Relaxed surfaces of Bi2O3 (P21/c)

Miller indices refer to the conventional cell with roughly a = 5.8 Å, b = 8.2 Å, c = 7.5 Å, beta = 113.0°. A slab's termination, or an adsorbate's site, needn't be the most stable one. Unless it was free, the lattice is the bulk crystal's, which may come from another functional.

A (010) slab (16 Bi and 24 O atoms), relaxed in r2SCAN+D3(BJ):
40
Lattice="5.8562 0 0 -2.8896 6.8802 0 0 0 29.8494" pbc="T T F"
Bi 3.908 4.474 7.321
O 2.066 5.467 7.257
O -0.945 6.039 8.309
Bi 1.974 1.574 8.432
O 0.009 3.406 8.583
O 3.103 3.516 9.055
Bi 1.009 5.434 9.075
O 3.865 0.904 9.164
O 1.026 1.378 10.279
Bi -0.935 2.534 10.251
O -0.486 4.827 11.316
Bi -2.387 5.896 11.408
Bi 2.38 1.873 12.535
O 2.471 4.276 12.5
O 4.436 0.03 12.658
O -1.535 6.795 13.14
O 0.46 2.534 13.245
Bi 0.557 4.927 13.236
Bi 5.313 0.917 14.375
O 3.377 2.002 14.468
O 1.933 5.442 15.382
Bi 3.868 4.357 15.474
Bi 2.001 1.487 16.613
O -0.985 5.974 16.605
O -0.09 3.355 16.709
O 2.991 3.47 17.191
O 3.916 0.836 17.349
Bi 0.935 5.313 17.315
Bi -0.943 2.456 18.441
O 0.958 1.387 18.534
O -0.419 4.818 19.57
Bi -2.38 5.974 19.599
O 2.42 4.344 20.686
O 4.548 0.076 20.794
Bi 2.454 1.993 20.774
O -1.435 6.846 21.267
Bi 0.529 5.014 21.417
O 0.5 2.599 21.54
Bi 5.353 1.034 22.528
O 3.511 2.027 22.593

A (11-1) slab (24 Bi and 36 O atoms), relaxed in r2SCAN+D3(BJ):
60
Lattice="7.4925 0 0 -2.3187 9.7274 0 0 0 26.7333" pbc="T T F"
O 1.193 6.601 7.417
Bi 3.027 7.732 7.464
Bi -0.202 8.945 7.572
O -0.5 4.007 7.773
O 2.018 9.461 8
Bi 4.857 4.557 8.14
O 1.616 1.171 8.165
O 5.216 8.236 8.187
Bi 6.895 1.761 8.656
O 2.611 4.181 8.806
Bi 0.736 5.25 8.967
O 4.962 2.833 9.261
O 3.038 7.456 9.638
O 0.018 8.313 9.619
O 5.48 5.637 9.843
Bi 2.622 2.308 9.87
O 0.479 2.831 10.153
Bi 5.26 7.875 10.25
O 6.624 0.322 10.49
Bi 1.907 9.14 10.482
O 3.262 3.504 11.854
Bi 5.479 4.451 11.874
Bi 2.198 5.734 12.012
O 1.843 0.973 12.147
Bi -0.355 1.488 12.329
O 1.797 7.906 12.294
O 4.443 6.214 12.477
O 0.002 5.238 12.643
O 4.848 1.065 13.127
Bi -0.66 8.397 13.212
Bi 2.979 2.139 13.522
O 4.963 9.471 13.606
O 2.317 5.298 14.09
O 5.368 4.322 14.256
O 0.522 2.63 14.44
Bi 2.674 9.048 14.405
O 0.476 9.563 14.586
Bi 0.12 4.802 14.721
Bi 4.332 6.086 14.859
O -0.943 7.032 14.879
O 5.506 0.487 16.243
Bi 0.412 1.396 16.251
Bi 4.551 2.661 16.483
O 1.84 7.705 16.58
O 4.331 4.899 16.89
Bi -0.304 8.228 16.863
O 2.301 2.223 17.114
O -0.72 3.08 17.095
O 4.849 7.703 17.472
Bi 1.583 5.286 17.766
O -0.292 6.355 17.927
Bi 2.916 8.775 18.077
O 4.595 2.3 18.547
Bi 4.955 5.979 18.594
O 0.703 9.365 18.568
O 0.3 1.075 18.733
O 2.818 6.529 18.96
Bi 2.52 1.591 19.161
Bi 6.785 2.804 19.269
O 1.125 3.936 19.316

A (10-1) slab (16 Bi and 24 O atoms), relaxed in r2SCAN+D3(BJ):
40
Lattice="7.4925 0 0 0 8.1058 0 0 0 25.3658" pbc="T T F"
O 4.354 0.299 7.314
Bi 2.189 7.665 7.407
Bi 5.393 6.774 8.023
O 7.485 7.507 8.195
O 3.069 6 8.338
O 2.252 0.594 9.197
Bi 4.299 1.729 9.44
O 6.533 2.244 9.417
O 5.282 7.839 9.849
Bi 7.128 4.242 9.95
Bi 0.125 0.365 10.112
O 1.879 3.722 10.07
Bi 2.853 5.512 10.529
O 4.956 4.495 10.792
O 0.657 6.346 10.999
O 4.107 1.64 11.628
O 7.331 3.681 11.991
Bi 1.707 2.476 12.193
Bi 4.505 7.759 12.579
O 6.7 0.159 12.678
O 2.843 4.212 12.688
Bi 5.038 3.706 12.787
Bi 0.343 6.529 13.173
O 2.211 7.734 13.375
O 5.436 5.693 13.738
O 1.394 2.293 14.367
O 4.586 0.442 14.573
Bi 6.69 1.459 14.837
Bi 1.926 4.418 15.253
O 0.172 7.774 15.296
Bi 2.415 0.189 15.416
O 4.261 3.786 15.516
Bi 5.244 5.782 15.926
O 3.01 6.297 15.949
O 7.291 4.647 16.168
O 6.474 1.948 17.028
O 2.058 3.454 17.171
Bi 4.15 2.721 17.343
Bi 7.354 3.612 17.959
O 5.189 4.352 18.052

A (21-3) slab (40 Bi and 60 O atoms), relaxed in r2SCAN+D3(BJ):
100
Lattice="11.0382 0 0 -0.7072 13.7979 0 0 0 25.7852" pbc="T T F"
Bi 6.993 3.706 6.773
O 8.218 2.179 7.449
O 9.38 10.021 7.485
O 6.751 11.915 7.499
O 7.659 5.403 7.797
O 5.233 3.634 7.884
Bi 5.721 6.584 8.116
Bi 8.696 11.857 8.141
Bi 6.488 0.061 8.341
O 6.783 8.349 8.442
Bi 8.862 8.671 9.027
Bi 5.58 10.374 9.068
Bi 9.412 2.181 9.246
O 4.066 7.631 9.382
O 8.222 0.271 9.548
O 2.544 3.284 9.6
O 10.424 4.259 9.645
Bi 2.015 8.597 9.553
O 2.622 10.566 9.656
O 7.85 10.559 9.668
O 5.224 1.261 9.775
O 5.264 12.415 9.797
Bi 4.67 3.349 9.924
O 7.824 3.367 9.907
Bi 8.55 5.343 10.099
O 6.056 5.901 10.07
Bi 0.662 11.755 10.152
Bi 1.347 5.032 10.321
O -0.117 9.2 10.292
O 1.742 13.548 10.367
Bi 1.514 1.698 11.127
O 5.48 9.664 11.137
Bi 3.823 13.739 11.344
Bi 4.747 7.229 11.354
O 9.953 12.662 11.436
O 3.436 5.529 11.618
O 8.486 8.347 11.59
O 2.678 8.519 11.589
Bi 7.751 13.418 11.731
O 9.142 1.634 11.842
O -0.075 6.389 11.784
O 3.502 1.84 11.893
O 1.152 3.854 12.044
O 1.194 11.112 12.098
Bi 3.405 10.53 12.197
O 8.391 4.751 12.257
Bi 10.503 8.529 12.278
Bi 7.158 2.871 12.357
Bi 7.316 10.153 12.396
O 6.458 0.496 12.595
O 1.068 0.907 13.19
Bi 10.541 5.048 13.39
Bi -0.339 12.33 13.428
Bi 7.354 6.672 13.507
O 9.466 10.45 13.528
Bi 3.414 4.671 13.588
O 5.626 4.089 13.687
O 5.667 11.347 13.741
O 3.317 13.361 13.892
O 8.716 13.567 13.943
O 6.894 8.812 14.001
Bi 10.106 1.783 14.054
O 4.141 6.682 14.196
O 9.371 6.854 14.196
O 3.384 9.671 14.167
O 7.904 2.539 14.349
Bi 2.997 1.462 14.442
Bi 2.072 7.972 14.431
O 1.339 5.537 14.648
Bi 5.305 13.503 14.658
O 5.077 1.653 15.418
O 6.936 6 15.494
Bi 5.472 10.169 15.464
Bi 6.157 3.446 15.633
O 0.763 9.3 15.715
Bi 9.308 9.858 15.686
O 10.033 11.834 15.879
Bi 2.149 11.852 15.861
O 2.302 0.142 16.01
O 1.555 2.786 15.988
O 4.197 4.635 16.129
O 10.007 4.642 16.117
O 7.433 10.942 16.141
O 10.342 1.132 16.237
Bi 4.804 6.603 16.232
O 4.275 11.917 16.185
O 2.754 7.569 16.403
Bi 8.446 13.02 16.539
Bi 1.239 4.827 16.717
Bi 8.995 6.53 16.759
O 0.037 6.852 17.343
Bi 1.039 1.342 17.444
Bi 9.161 3.344 17.645
Bi 1.099 8.617 17.669
O 1.586 11.567 17.901
O 10.199 9.797 17.988
O 0.068 3.286 18.286
O 8.478 5.18 18.3
O 9.639 13.022 18.336
Bi -0.174 11.495 19.013

A (010) slab (24 Bi and 36 O atoms), relaxed in r2SCAN+D3(BJ) with the first 24 atoms held:
60
Lattice="5.8562 0 0 -2.8896 6.8802 0 0 0 37.9552" pbc="T T F"
Bi 5.328 0.938 14.4
O 3.391 2.008 14.514
O 1.946 5.448 15.336
Bi 3.884 4.378 15.449
Bi 2.045 1.538 16.594
O -0.973 6.014 16.556
O -0.063 3.368 16.706
O 3.029 3.512 17.196
O 3.94 0.866 17.346
Bi 0.922 5.343 17.308
Bi -0.917 2.502 18.453
O 1.02 1.432 18.567
O -0.425 4.873 19.389
Bi -2.362 5.942 19.502
Bi 2.366 1.903 20.647
O 2.495 4.306 20.609
O 4.474 0.072 20.759
O -1.508 6.808 21.249
O 0.472 2.574 21.399
Bi 0.6 4.978 21.361
Bi 5.328 0.938 22.506
O 3.391 2.008 22.619
O 1.946 5.448 23.442
Bi 3.884 4.378 23.555
Bi 3.928 4.502 7.342
O 2.085 5.488 7.277
O -0.925 6.066 8.33
Bi 1.998 1.609 8.461
O 0.038 3.427 8.608
O 3.13 3.545 9.081
Bi 1.026 5.462 9.097
O 3.889 0.932 9.187
O 1.062 1.413 10.316
Bi -0.912 2.564 10.277
O -0.471 4.853 11.317
Bi -2.366 5.918 11.415
O 2.493 4.299 12.506
Bi 2.392 1.883 12.551
O 4.448 0.065 12.677
O -1.519 6.817 13.152
O 0.48 2.557 13.269
Bi 0.585 4.954 13.252
Bi 2.03 1.514 24.703
O -0.965 5.997 24.686
O -0.074 3.377 24.803
O 3.003 3.505 25.279
O 3.938 0.859 25.449
Bi 0.947 5.323 25.404
Bi -0.921 2.478 26.54
O 0.974 1.413 26.638
O -0.383 4.853 27.639
Bi -2.357 6.005 27.678
O 2.444 4.372 28.769
O 4.575 0.105 28.874
Bi 2.471 2.022 28.858
O -1.407 6.867 29.347
Bi 0.553 5.049 29.494
O 0.52 2.626 29.625
Bi 5.373 1.062 30.613
O 3.53 2.048 30.679
